Relaxed crystal structures

Mg2PN3 (Cmc21), relaxed in HSE06:
{"group": "Cmc2_1", "cell": {"a": 9.709, "b": 5.646, "c": 4.705}, "sites": [["Mg", "8b", 0.1633, 0.1659, 0], ["P", "4a", 0, 0.3384, 0.4789], ["N", "4a", 0, 0.3905, 0.1252], ["N", "8b", 0.1404, 0.1972, 0.5505]]}

Mg2TaN3 (Cmc21), relaxed in HSE06:
{"group": "Cmc2_1", "cell": {"a": 10.125, "b": 5.939, "c": 5.253}, "sites": [["Mg", "8b", 0.1697, 0.1613, 0], ["Ta", "4a", 0, 0.3317, 0.4994], ["N", "4a", 0, 0.3509, 0.8757], ["N", "8b", 0.1555, 0.1761, 0.4]]}

Be2AsN3 (Cmc21), relaxed in HSE06:
{"group": "Cmc2_1", "cell": {"a": 8.671, "b": 4.993, "c": 4.715}, "sites": [["Be", "8b", 0.1739, 0.1624, 0], ["As", "4a", 0, 0.3155, 0.4879], ["N", "4a", 0, 0.3329, 0.8762], ["N", "8b", 0.1698, 0.1618, 0.3703]]}
